Relaxed surfaces of Cs2Ba2HfNb2O10 (I4/mmm)

Miller indices refer to the conventional cell with roughly a = 4.1 Å, c = 32.6 Å. A slab's termination, or an adsorbate's site, needn't be the most stable one. Unless it was free, the lattice is the bulk crystal's, which may come from another functional.

A (001) slab (2 Ba, 2 Cs, 1 Hf, 2 Nb and 10 O atoms), relaxed in r2SCAN with the first 7 atoms held:
17
Lattice="4.1081 0 0 0 4.1081 0 0 0 29.6454" pbc="T T F"
Ba 0 0 12.727
O 2.054 2.054 12.709
O 2.054 0 14.823
O 0 2.054 14.823
Hf 2.054 2.054 14.823
Ba 0 0 16.919
O 2.054 2.054 16.937
Cs 0 0 8.184
O 2.054 2.054 8.762
Nb 2.054 2.054 10.59
O 2.054 0 10.736
O 0 2.054 10.736
O 2.054 0 18.91
O 0 2.054 18.91
Nb 2.054 2.054 19.055
O 2.054 2.054 20.883
Cs 0 0 21.461

A (101) slab (12 Ba, 12 Cs, 6 Hf, 12 Nb and 60 O atoms), relaxed in r2SCAN with the first 36 atoms held:
102
Lattice="8.2162 0 0 -2.054 16.2436 0 0 0 28.6053" pbc="T T F"
Cs 0 8.885 12.265
Cs 4.108 8.885 12.265
O 2.054 11.412 12.587
O 6.162 11.412 12.587
Ba 0 13.385 12.839
Ba 4.108 13.385 12.839
O 2.054 15.464 13.104
O 6.162 15.464 13.104
Ba 2.054 1.3 13.369
Ba 6.162 1.3 13.369
O 0 3.273 13.62
O 4.108 3.273 13.62
Cs 2.054 5.8 13.943
Cs 6.162 5.8 13.943
O 2.054 9.193 14.375
O 6.162 9.193 14.375
Nb 2.054 11.009 14.607
Nb 6.162 11.009 14.607
O 0 11.152 14.625
O 4.108 11.152 14.625
O 2.054 13.108 14.874
O 6.162 13.108 14.874
O 0 15.205 15.141
Hf 2.054 15.205 15.141
O 4.108 15.205 15.141
Hf 6.162 15.205 15.141
O 0 1.058 15.409
O 4.108 1.058 15.409
O 2.054 3.013 15.658
O 6.162 3.013 15.658
Nb 0 3.156 15.676
Nb 4.108 3.156 15.676
O 0 4.973 15.908
O 4.108 4.973 15.908
Cs 0 8.365 16.34
Cs 4.108 8.365 16.34
Cs 0.024 9.948 7.951
O 1.981 12.081 8.64
O 6.229 12.085 8.635
Ba 4.126 13.849 8.88
Ba 0.01 13.924 8.919
O 2.057 16.039 8.985
O 6.162 16.039 8.985
Ba 6.139 1.744 9.392
Ba 2.031 1.751 9.402
O 0.012 3.689 9.611
O 4.121 3.69 9.613
Cs 2.032 6.103 9.707
Cs 6.115 6.108 9.702
O 1.956 9.677 10.186
O 6.253 9.671 10.18
Nb 2.106 11.487 10.421
Nb 6.193 11.485 10.419
O -0.016 11.731 10.592
O 4.1 11.683 10.569
O 2.079 13.678 10.827
O 6.126 13.682 10.826
Hf 2.061 15.727 10.992
Hf 6.157 15.728 10.992
O 0.002 15.751 11.039
O 4.11 15.789 11.043
O 0.029 1.571 11.355
O 4.116 1.57 11.356
Nb -0.068 3.694 11.503
Nb 4.041 3.692 11.506
O 2.077 3.527 11.58
O 6.184 3.516 11.579
O 0.012 5.544 11.729
O 4.125 5.544 11.733
O 2.102 10.868 16.665
O 6.179 10.866 16.662
Ba -0.019 12.916 16.856
Ba 4.092 12.902 16.866
O 2.071 14.902 17.265
O 6.175 14.907 17.268
Ba 2.035 0.718 17.372
Ba 6.139 0.715 17.37
O 0.018 2.684 17.71
O 4.131 2.679 17.701
O 0.038 10.746 18.435
Cs 6.127 5.147 18.518
O 4.169 10.778 18.511
Cs 1.965 5.168 18.583
Nb 1.916 10.743 18.607
Nb 6.063 10.751 18.622
O 0.028 14.59 19.177
O 4.135 14.573 19.188
Hf 2.073 14.66 19.23
Hf 6.183 14.656 19.233
O 2.089 12.535 19.266
O 6.231 12.547 19.276
O 2.147 9.14 19.405
O 2.101 2.265 19.51
O 6.198 2.263 19.515
O 6.195 9.167 19.472
Nb -0.132 2.326 19.611
Nb 3.982 2.352 19.598
O 0.059 0.355 19.788
O 4.169 0.364 19.756
O 0.062 3.833 20.526
O 4.163 3.904 20.456
Cs 4.133 8.725 21.33

A (110) slab (8 Ba, 8 Cs, 4 Hf, 8 Nb and 40 O atoms), relaxed in r2SCAN with the first 28 atoms held:
68
Lattice="5.8097 0 0 -2.9049 16.1132 0 0 0 27.9994" pbc="T T F"
Hf 2.905 0 12.547
Ba 0 2.096 12.547
O 2.905 2.114 12.547
Nb 2.905 4.229 12.547
O 2.905 6.061 12.547
Cs 0 6.633 12.547
Cs 2.905 9.48 12.547
O 0 10.053 12.547
Nb 0 11.884 12.547
O 0 13.999 12.547
Ba 2.905 14.017 12.547
O 1.452 0 14
O 4.357 0 14
O 1.452 4.085 14
O 4.357 4.085 14
O -1.452 12.028 14
O 1.452 12.028 14
Hf 0 0 15.452
O 0 2.114 15.452
Ba 2.905 2.096 15.452
Nb 0 4.229 15.452
O 0 6.061 15.452
Cs 2.905 6.633 15.452
Cs 0 9.48 15.452
O 2.905 10.053 15.452
Nb 2.905 11.884 15.452
Ba 0 14.017 15.452
O 2.905 13.999 15.452
O 4.032 0 8.488
O 1.522 4.061 8.482
O -1.383 12.053 8.482
Cs 2.765 6.63 9.259
Cs -0.139 9.483 9.259
O -0.322 5.892 9.436
O 2.583 10.222 9.436
Hf 5.573 0 9.633
O -0.108 2.108 9.588
Ba 2.9 2.08 9.553
Ba -0.005 14.033 9.553
O 2.797 14.006 9.588
Nb 0.202 4.159 9.714
Nb 3.107 11.954 9.714
O 1.611 0 10.846
O 4.159 3.99 11.054
O 1.254 12.123 11.054
O 4.519 0 11.248
O 1.3 4.132 11.248
O -1.605 11.981 11.248
O 1.614 0 16.751
O 4.205 4.132 16.752
O 1.3 11.981 16.752
O 1.254 3.99 16.945
O -1.651 12.123 16.945
O 4.516 0 17.154
Nb 3.107 4.159 18.285
Nb 0.202 11.954 18.285
Hf 2.668 0 18.367
Ba -0.005 2.08 18.447
O 2.797 2.108 18.411
O -0.108 14.006 18.411
Ba 2.9 14.033 18.447
O 2.583 5.892 18.564
O -0.322 10.222 18.564
Cs -0.139 6.63 18.741
Cs 2.765 9.483 18.741
O 1.127 0 19.512
O 4.427 4.061 19.517
O 1.522 12.053 19.517

A (100) slab (12 Ba, 12 Cs, 6 Hf, 12 Nb and 60 O atoms), relaxed in r2SCAN with the first 34 atoms held:
102
Lattice="4.1081 0 0 0 32.2263 0 0 0 26.6502" pbc="T T F"
Hf 0 0 12.298
O 2.054 0 12.298
O 0 2.114 12.298
O 2.054 4.085 12.298
Nb 0 4.229 12.298
O 0 6.061 12.298
Cs 0 9.48 12.298
O 2.054 12.028 12.298
Ba 0 14.017 12.298
O 2.054 16.113 12.298
Ba 0 18.209 12.298
O 2.054 20.198 12.298
Cs 0 22.746 12.298
O 0 26.166 12.298
Nb 0 27.997 12.298
O 2.054 28.141 12.298
O 0 30.112 12.298
O 0 0 14.352
Ba 2.054 2.096 14.352
O 0 4.085 14.352
Cs 2.054 6.633 14.352
O 2.054 10.053 14.352
Nb 2.054 11.884 14.352
O 0 12.028 14.352
O 2.054 13.999 14.352
O 0 16.113 14.352
Hf 2.054 16.113 14.352
O 2.054 18.227 14.352
O 0 20.198 14.352
Nb 2.054 20.343 14.352
O 2.054 22.174 14.352
Cs 2.054 25.594 14.352
O 0 28.141 14.352
Ba 2.054 30.13 14.352
O 0 5.611 7.614
O 0 26.615 7.614
O 0 2.042 7.881
Cs 0 9.879 7.909
Cs 0 22.348 7.909
O 0 30.184 7.881
O 2.054 16.113 8.147
Hf 0 0 8.168
O 2.054 0 8.243
Nb 0 3.975 8.314
O 2.054 12.157 8.279
Ba 0 14.072 8.308
Ba 0 18.154 8.308
O 2.054 20.069 8.279
Nb 0 28.252 8.314
O 2.054 3.899 8.426
O 2.054 28.327 8.426
Cs 2.054 6.552 9.934
Cs 2.054 25.674 9.934
O 2.054 10.017 10.08
O 2.054 22.21 10.08
O 0 0 10.162
Nb 2.054 11.87 10.164
O 0 12.048 10.243
O 0 16.113 10.203
Hf 2.054 16.113 10.186
O 0 20.178 10.243
Nb 2.054 20.356 10.164
Ba 2.054 2.028 10.27
O 0 4.051 10.253
O 2.054 14.028 10.258
O 2.054 18.198 10.258
O 0 28.175 10.253
Ba 2.054 30.198 10.27
O 2.054 0 16.447
O 0 2.085 16.393
O 2.054 4.065 16.407
O 2.054 12.062 16.398
Ba 0 14.085 16.38
Ba 0 18.141 16.38
O 2.054 20.164 16.398
O 2.054 28.161 16.407
O 0 30.141 16.393
Hf 0 0 16.464
Nb 0 4.243 16.486
O 2.054 16.113 16.488
Nb 0 27.984 16.486
O 0 6.096 16.57
O 0 26.13 16.57
Cs 0 9.561 16.716
Cs 0 22.665 16.716
O 0 12.214 18.224
O 0 20.012 18.224
Ba 2.054 2.041 18.342
Nb 2.054 12.138 18.336
Nb 2.054 20.088 18.336
Ba 2.054 30.185 18.342
O 0 3.956 18.371
O 0 16.113 18.407
O 0 28.27 18.371
O 0 0 18.503
Hf 2.054 16.113 18.482
Cs 2.054 6.234 18.742
Cs 2.054 25.992 18.742
O 2.054 14.071 18.769
O 2.054 18.156 18.769
O 2.054 10.502 19.036
O 2.054 21.724 19.036

A (312) slab (16 Ba, 16 Cs, 8 Hf, 16 Nb and 80 O atoms), relaxed in r2SCAN with the first 52 atoms held:
136
Lattice="12.9909 0 0 2.5982 16.1654 0 0 0 26.968" pbc="T T F"
Hf 10.393 0.418 11.542
Ba 6.495 14.494 11.71
O 12.991 14.476 11.712
O 1.949 4.542 11.861
O 8.444 4.542 11.861
Nb 12.991 12.367 11.882
O 12.991 10.542 12.029
Cs 6.495 9.972 12.075
O 1.949 0.47 12.189
O 8.444 0.47 12.189
O 6.495 6.563 12.35
Cs 12.991 7.133 12.304
Nb 6.495 4.738 12.497
O 4.547 12.564 12.517
O 11.042 12.564 12.517
O 6.495 2.629 12.667
Ba 12.991 2.611 12.668
Hf 6.495 0.522 12.837
Ba 2.598 14.598 13.005
O 9.094 14.58 13.006
O 4.547 4.646 13.156
O 11.042 4.646 13.156
Nb 9.094 12.472 13.176
O 9.094 10.646 13.324
Cs 2.598 10.076 13.37
O 4.547 0.574 13.484
O 11.042 0.574 13.484
O 2.598 6.667 13.644
Cs 9.094 7.238 13.598
Nb 2.598 4.842 13.792
O 7.145 12.668 13.812
O 13.64 12.668 13.812
O 2.598 2.733 13.962
Ba 9.094 2.716 13.963
Hf 2.598 0.626 14.131
O 5.196 14.685 14.301
Ba 11.692 14.703 14.3
O 7.145 4.75 14.451
O 13.64 4.75 14.451
Nb 5.196 12.576 14.471
O 5.196 10.751 14.618
Cs 11.692 10.181 14.664
O 0.65 0.679 14.779
O 7.145 0.679 14.779
O 11.692 6.772 14.939
Cs 5.196 7.342 14.893
Nb 11.692 4.946 15.086
O 3.248 12.772 15.107
O 9.743 12.772 15.107
Ba 5.196 2.82 15.258
O 11.692 2.838 15.256
Hf 11.692 0.731 15.426
Cs 5.03 10.554 7.53
O 5.601 5.309 7.687
O 7.074 0.118 8.477
O 5.337 2.293 8.495
Nb 4.992 4.093 8.832
O 3.083 12.275 8.781
O 9.554 12.412 8.786
O 7.462 10.648 8.855
Hf 5.237 0.125 8.972
Ba 11.478 2.314 8.97
O 7.526 14.29 9.032
Cs 8.017 6.572 9.106
O 1.193 6.051 9.314
Cs 14.187 10.052 9.279
Ba 14.32 14.181 9.312
O 9.773 4.178 9.431
O 3.217 4.263 9.367
Nb 7.863 12.345 9.41
O 9.921 0.312 9.563
O 3.243 0.543 9.574
O 1.072 2.483 9.675
Ba 7.923 2.163 9.924
O 5.745 12.41 10.036
O 12.531 12.431 10.022
Nb 1.224 4.442 10.079
Ba 10.63 14.423 10.084
Hf 1.407 0.332 10.295
O 3.818 14.556 10.324
Cs 10.459 10.079 10.402
O 5.891 4.391 10.487
Nb 3.891 12.191 10.466
O 12.373 4.395 10.613
O 3.851 10.341 10.615
O 12.394 0.466 10.742
Cs 3.859 7.087 10.812
O 5.722 0.386 10.881
O 10.345 6.501 11.002
Nb 10.305 4.688 11.192
O 8.371 12.422 11.3
O 14.981 12.53 11.327
O 10.447 2.483 11.414
Ba 3.938 2.437 11.467
Ba 7.919 14.891 15.428
O 14.291 14.817 15.54
O 3.28 4.835 15.703
O 9.717 4.844 15.685
Nb 14.326 12.615 15.8
O 9.721 0.654 16.002
O 14.345 10.797 15.962
O 3.217 0.744 16.189
Cs 7.825 10.267 16.194
O 7.733 6.905 16.377
O 12.301 12.859 16.384
O 7.897 2.86 16.503
Nb 7.797 5.037 16.514
O 5.77 13.014 16.512
Cs 1.214 7.247 16.606
Ba 1.058 3.014 16.685
Ba 3.664 14.951 16.817
Hf 7.911 0.907 16.939
O 12.243 4.89 16.919
Nb 10.463 12.876 16.878
O 5.873 4.769 17.049
O 10.546 14.799 17.162
O 5.841 0.676 17.337
O 12.372 0.834 17.385
O 14.914 13.11 17.528
Nb 3.834 4.974 17.567
Cs 10.447 7.228 17.642
O 8.383 13.208 17.649
O 10.344 11.3 17.722
Ba 10.316 3.1 17.827
Cs 3.681 10.722 17.809
Hf 4.081 0.933 17.921
O 4.142 6.717 17.979
O 3.94 2.868 18.075
Ba 13.091 15.195 18.119
O 8.571 5.04 18.21
Nb 6.627 13.368 18.165
O 2.164 4.847 18.252
O 8.93 1.026 18.58
O 6.102 15.2 18.604
Cs 6.645 6.815 19.342
O 6.082 12.09 19.255

A (211) slab (12 Ba, 12 Cs, 6 Hf, 12 Nb and 60 O atoms), relaxed in r2SCAN with the first 38 atoms held:
102
Lattice="9.186 0 0 2.7558 16.1393 0 0 0 27.266" pbc="T T F"
O 3.674 4.235 11.626
Ba 8.267 2.25 11.739
O 3.674 0.157 11.858
Ba 11.023 14.203 11.978
O 6.43 12.218 12.091
Cs 1.837 9.674 12.236
O 1.837 6.26 12.431
O 6.43 4.287 12.543
Nb 1.837 4.432 12.535
O 1.837 2.32 12.655
Hf 1.837 0.209 12.776
O 6.43 0.209 12.776
O 4.593 14.238 12.896
Nb 4.593 12.126 13.016
O 9.186 12.27 13.008
O 4.593 10.298 13.12
Cs 4.593 6.883 13.315
O 9.186 4.34 13.46
Ba 4.593 2.354 13.573
O 9.186 0.261 13.693
Ba 7.349 14.308 13.812
O 2.756 12.322 13.925
Cs 7.349 9.779 14.07
O 7.349 6.364 14.265
O 2.756 4.392 14.377
Nb 7.349 4.536 14.369
O 7.349 2.424 14.489
O 2.756 0.314 14.61
Hf 7.349 0.314 14.61
O 10.105 14.343 14.73
O 5.512 12.375 14.842
Nb 10.105 12.23 14.85
O 10.105 10.402 14.955
Cs 10.105 6.988 15.149
O 5.512 4.444 15.294
Ba 0.919 2.459 15.408
O 5.512 0.366 15.527
Ba 3.674 14.413 15.646
O 9.606 5.087 7.887
Cs 9.002 9.822 8.294
O 4.558 15.966 8.252
Ba 9.02 14.118 8.492
O 4.484 12.173 8.593
O 9.284 2.075 8.797
O 2.432 10.374 8.945
O 2.426 14.019 8.942
O 4.436 4.097 8.964
Nb 9.045 3.924 9.104
Cs 2.847 6.48 9.069
O 7.418 15.956 9.109
Hf 2.876 16.079 9.119
Ba 3.096 1.83 9.246
Nb 2.892 12.087 9.414
O 7.495 12.165 9.382
O 7.331 4.222 9.747
O 7.379 0.027 9.96
Cs 5.503 9.778 10.047
Ba 5.658 14.143 9.975
O 10.066 12.216 10.294
Nb 5.332 4.326 10.521
O 5.425 6.18 10.591
O 0.901 4.217 10.671
O 0.856 0.027 10.931
Hf 5.536 0.172 10.861
O 5.507 2.238 10.875
Nb 8.277 12.011 11.086
O 8.303 14.177 11.118
O 8.271 10.139 11.187
O 3.607 12.157 11.224
Cs 8.135 6.767 11.356
O 8.329 12.439 15.759
Cs 3.711 9.913 15.88
O 8.251 4.509 16.238
Nb 3.822 4.55 16.222
O 3.462 2.526 16.323
O 3.494 6.377 16.333
Hf 3.717 0.348 16.472
O 6.462 14.46 16.516
Nb 6.552 12.266 16.748
O 8.171 0.478 16.766
O 6.451 10.43 16.792
O 11.003 12.5 16.816
Cs 6.337 7.222 17.065
O 1.822 0.371 17.43
Ba 6.405 2.569 17.45
O 4.587 12.499 17.611
Ba 8.896 14.536 17.607
O 1.606 4.276 17.719
Nb 9.06 4.992 17.902
O 4.476 4.396 17.978
O 9.188 6.81 18.124
O 4.701 0.736 18.209
Cs 9.072 10.087 18.226
O 7.455 12.552 18.311
Hf 0.154 0.153 18.353
Nb 2.9 12.578 18.35
O 2.487 14.366 18.96
Ba 2.828 2.379 19.056
O 7.928 4.249 19.065
Cs 2.919 6.763 19.105
O 2.488 11.175 19.352
O 0.343 1.56 19.537

A (101) slab (6 Ba, 6 Cs, 3 Hf, 6 Nb and 30 O atoms), relaxed in r2SCAN with the first 19 atoms held:
51
Lattice="4.1081 0 0 -2.054 16.2436 0 0 0 28.1729" pbc="T T F"
Cs 2.054 5.8 11.833
O 2.054 9.193 12.265
Nb 2.054 11.009 12.497
O 0 11.152 12.515
O 2.054 13.108 12.764
O 0 15.205 13.031
Hf 2.054 15.205 13.031
O 0 1.058 13.299
O 2.054 3.013 13.548
Nb 0 3.156 13.566
O 0 4.973 13.798
Cs 0 8.365 14.23
O 2.054 10.893 14.552
Ba 0 12.866 14.804
O 2.054 14.945 15.069
Ba 2.054 0.781 15.334
O 0 2.753 15.586
Cs 2.054 5.281 15.908
O 2.054 8.673 16.34
O 2.054 10.349 7.506
Cs 0 8.449 8.076
O 2.054 13.738 8.468
Nb 2.054 11.773 8.597
O 0 11.798 8.689
O 0 5.103 8.915
Hf 2.054 15.739 8.949
O 0 1.595 8.992
O 0 15.771 8.964
Nb 0 3.464 9.596
O 2.054 3.403 9.762
O 2.054 11.509 10.509
Ba 0 13.402 10.771
O 2.054 15.503 10.918
Ba 2.054 1.251 11.252
O 0 3.3 11.561
Nb 2.054 10.501 16.577
O 0 10.687 16.58
O 2.054 12.636 16.836
O 0 14.7 17.16
Hf 2.054 14.679 17.154
O 0 0.526 17.352
O 2.054 2.481 17.621
Nb 0 2.626 17.685
O 0 4.46 18.044
Cs -0.001 8.186 18.391
O 2.054 10.476 18.515
Ba 0 12.378 18.739
O 2.054 14.442 19.192
Ba 2.054 0.192 19.272
O 0 2.117 19.55
Cs 2.054 4.192 20.119

A (310) slab (16 Ba, 16 Cs, 8 Hf, 16 Nb and 80 O atoms), relaxed in r2SCAN with the first 62 atoms held:
136
Lattice="12.9909 0 0 6.4955 16.1132 0 0 0 26.7727" pbc="T T F"
Hf 10.393 0 11.438
Ba 3.897 2.096 11.438
O 10.393 2.114 11.438
Nb 10.393 4.229 11.438
O 10.393 6.061 11.438
Cs 3.897 6.633 11.438
Cs 10.393 9.48 11.438
O 16.888 10.053 11.438
Nb 16.888 11.884 11.438
Ba 10.393 14.017 11.438
O 16.888 13.999 11.438
O 1.949 0 12.087
O 8.444 0 12.087
O 1.949 4.085 12.087
O 8.444 4.085 12.087
O 8.444 12.028 12.087
O 14.94 12.028 12.087
Hf 6.495 0 12.737
O 6.495 2.114 12.737
Ba 12.991 2.096 12.737
Nb 6.495 4.229 12.737
O 6.495 6.061 12.737
Cs 12.991 6.633 12.737
Cs 6.495 9.48 12.737
O 12.991 10.053 12.737
Nb 12.991 11.884 12.737
Ba 6.495 14.017 12.737
O 12.991 13.999 12.737
O 4.547 0 13.386
O 11.042 0 13.386
O 4.547 4.085 13.386
O 11.042 4.085 13.386
O 11.042 12.028 13.386
O 17.538 12.028 13.386
Hf 2.598 0 14.036
O 2.598 2.114 14.036
Ba 9.094 2.096 14.036
Nb 2.598 4.229 14.036
O 2.598 6.061 14.036
Cs 9.094 6.633 14.036
Cs 15.589 9.48 14.036
O 9.094 10.053 14.036
Nb 9.094 11.884 14.036
O 9.094 13.999 14.036
Ba 15.589 14.017 14.036
O 0.65 0 14.685
O 7.145 0 14.685
O 7.145 4.085 14.685
O 13.64 4.085 14.685
O 7.145 12.028 14.685
O 13.64 12.028 14.685
Hf 11.692 0 15.335
Ba 5.196 2.096 15.335
O 11.692 2.114 15.335
Nb 11.692 4.229 15.335
O 11.692 6.061 15.335
Cs 5.196 6.633 15.335
Cs 11.692 9.48 15.335
O 5.196 10.053 15.335
Nb 5.196 11.884 15.335
Ba 11.692 14.017 15.335
O 18.187 13.999 15.335
O 5.725 5.204 8.001
O 12.22 10.909 8.001
O 7.119 0 8.307
O 13.393 4.059 8.384
O 6.898 12.054 8.384
Cs 11.688 6.313 8.509
Cs 5.192 9.8 8.509
O 5.273 2.135 8.641
O 11.768 13.978 8.641
Hf 5.297 0 8.834
Ba 11.687 2.161 9.013
Nb 4.998 3.959 9.033
Nb 11.494 12.154 9.033
Ba 18.183 13.953 9.013
O 3.269 0 9.403
O 9.845 0 9.49
O 3.224 4.22 9.477
O 9.719 11.893 9.477
O 9.841 3.992 9.592
O 16.336 12.121 9.592
Cs 7.87 6.41 9.843
Cs 14.365 9.703 9.843
Ba 8.025 1.939 9.919
Ba 14.521 14.174 9.919
Nb 14.156 4.281 10.029
Nb 7.661 11.832 10.029
O 1.258 2.048 10.14
O 14.18 6.116 10.107
O 7.684 9.997 10.107
O 7.754 14.065 10.14
Hf 1.433 0 10.212
O 12.37 0 10.577
O 5.764 0 10.74
O 5.863 4.113 10.733
O 12.359 12.001 10.733
O 12.351 4.043 10.89
O 5.855 12.07 10.89
O 9.72 0 15.884
O 9.692 4.042 15.95
O 16.187 12.071 15.95
O 3.298 4.014 15.95
O 9.793 12.1 15.95
O 3.206 0 16.099
Nb 7.697 4.07 16.543
Nb 14.193 12.043 16.543
Ba 1.151 2.17 16.716
Ba 7.646 13.943 16.716
Hf 7.943 0 16.903
O 8.023 2.139 16.855
O 14.519 13.974 16.855
O 5.889 3.838 17.146
Cs 14.219 6.372 17.08
Cs 7.723 9.742 17.08
O 12.384 12.275 17.146
O 5.897 0 17.165
O 12.203 4.02 17.16
O 5.708 12.093 17.16
O 12.295 0 17.316
O 7.971 5.691 17.306
O 14.466 10.422 17.306
Hf 4.137 0 17.834
Nb 3.821 4.078 17.828
Nb 10.316 12.035 17.828
Ba 10.522 1.993 17.864
Ba 17.018 14.12 17.864
O 4.128 5.826 18.125
Cs 10.528 6.411 18.105
Cs 4.032 9.702 18.105
O 10.623 10.287 18.125
O 3.907 1.948 18.203
O 10.403 14.165 18.203
O 2.126 3.969 18.446
O 8.622 12.144 18.446
O 8.981 0 18.525

A (312) slab (16 Ba, 16 Cs, 8 Hf, 16 Nb and 80 O atoms), relaxed in r2SCAN with the first 52 atoms held:
136
Lattice="12.9909 0 0 2.5982 16.1654 0 0 0 26.7391" pbc="T T F"
Hf 5.196 0.209 11.427
O 7.795 14.267 11.597
Ba 14.29 14.285 11.596
O 3.248 4.333 11.746
O 9.743 4.333 11.746
Nb 7.795 12.159 11.767
O 7.795 10.333 11.914
Cs 14.29 9.763 11.96
O 3.248 0.261 12.075
O 9.743 0.261 12.075
O 1.299 6.354 12.235
Cs 7.795 6.924 12.189
Nb 1.299 4.529 12.382
O 5.846 12.355 12.403
O 12.341 12.355 12.403
O 1.299 2.42 12.552
Ba 7.795 2.403 12.554
Hf 1.299 0.313 12.722
O 3.897 14.372 12.892
Ba 10.393 14.389 12.891
O 5.846 4.437 13.041
O 12.341 4.437 13.041
Nb 3.897 12.263 13.062
O 3.897 10.438 13.209
Cs 10.393 9.867 13.255
O 5.846 0.365 13.37
O 12.341 0.365 13.37
O 10.393 6.459 13.53
Cs 3.897 7.029 13.484
Nb 10.393 4.633 13.677
O 8.444 12.459 13.698
O 14.94 12.459 13.698
Ba 3.897 2.507 13.849
O 10.393 2.525 13.847
Hf 10.393 0.418 14.017
Ba 6.495 14.494 14.185
O 12.991 14.476 14.187
O 1.949 4.542 14.336
O 8.444 4.542 14.336
Nb 12.991 12.367 14.357
O 12.991 10.542 14.504
Cs 6.495 9.972 14.55
O 1.949 0.47 14.664
O 8.444 0.47 14.664
O 6.495 6.563 14.825
Cs 12.991 7.133 14.779
Nb 6.495 4.738 14.972
O 4.547 12.564 14.993
O 11.042 12.564 14.993
O 6.495 2.629 15.142
Ba 12.991 2.611 15.143
Hf 6.495 0.522 15.312
O 13.444 5.138 7.613
Cs 6.244 6.152 8.102
O 13.149 2.125 8.382
O 4.463 16.073 8.364
O 4.153 12.124 8.498
Nb 12.811 3.911 8.732
O 10.809 12.073 8.706
Ba 6.277 2.042 8.848
O 8.864 5.658 8.924
Hf 2.621 16.044 8.887
Cs 9.098 9.886 9.037
O 2.405 14.108 9.15
Ba 9.097 13.958 9.202
O 4.66 3.993 9.274
O 11.039 4.102 9.308
Cs 2.465 6.686 9.307
O 2.45 10.129 9.322
O 4.733 0.122 9.447
O 11.02 0.359 9.431
Nb 2.578 11.944 9.371
O 8.881 2.282 9.521
Ba 2.698 1.914 9.767
Nb 9.039 4.169 9.933
O 7.295 12.219 9.906
O 13.558 12.162 9.88
Ba 5.322 14.109 9.896
Hf 9.21 0.093 10.184
O 11.623 14.335 10.219
Cs 5.312 9.902 10.269
Nb 11.683 11.949 10.312
O 0.727 4.199 10.384
O 7.194 4.184 10.481
O 7.207 0.282 10.623
O 11.565 10.134 10.581
Cs 11.637 6.925 10.709
O 0.521 0.25 10.778
O 5.218 6.262 10.803
Nb 5.083 4.439 11.103
O 3.227 12.237 11.185
O 9.76 12.338 11.225
O 5.255 2.296 11.291
Ba 11.748 2.232 11.36
Ba 2.698 14.686 15.296
O 9.097 14.586 15.424
O 4.56 4.617 15.556
O 11.04 4.61 15.587
Nb 9.159 12.446 15.655
O 4.522 0.425 15.887
O 9.075 10.615 15.935
O 11.02 0.439 16.052
O 2.633 6.714 16.143
Cs 2.647 10.004 16.066
O 7.092 12.658 16.284
O 2.687 2.675 16.377
Nb 2.575 4.887 16.435
O 13.534 12.783 16.39
Cs 8.935 7.03 16.474
Ba 8.936 2.881 16.62
Ba 11.469 14.757 16.724
Hf 2.7 0.751 16.809
O 7.092 4.684 16.805
Nb 5.248 12.732 16.789
O 13.644 4.622 16.933
O 5.348 14.591 17.091
O 0.658 0.454 17.218
O 7.171 0.597 17.271
Nb 11.687 4.972 17.392
O 11.785 6.77 17.41
Cs 11.782 10.26 17.421
O 9.65 12.886 17.451
O 3.167 12.953 17.485
Cs 5.142 6.995 17.626
Ba 5.13 2.939 17.696
Hf 11.872 0.707 17.784
O 11.647 2.603 17.791
O 5.317 11.277 17.875
O 3.427 4.849 18.049
Nb 14.403 13.134 18.037
Ba 7.893 15.083 18.028
O 10.119 4.746 18.265
O 3.728 0.846 18.452
O 13.869 14.946 18.484
Cs 7.966 10.812 18.663
O 13.847 11.847 19.106
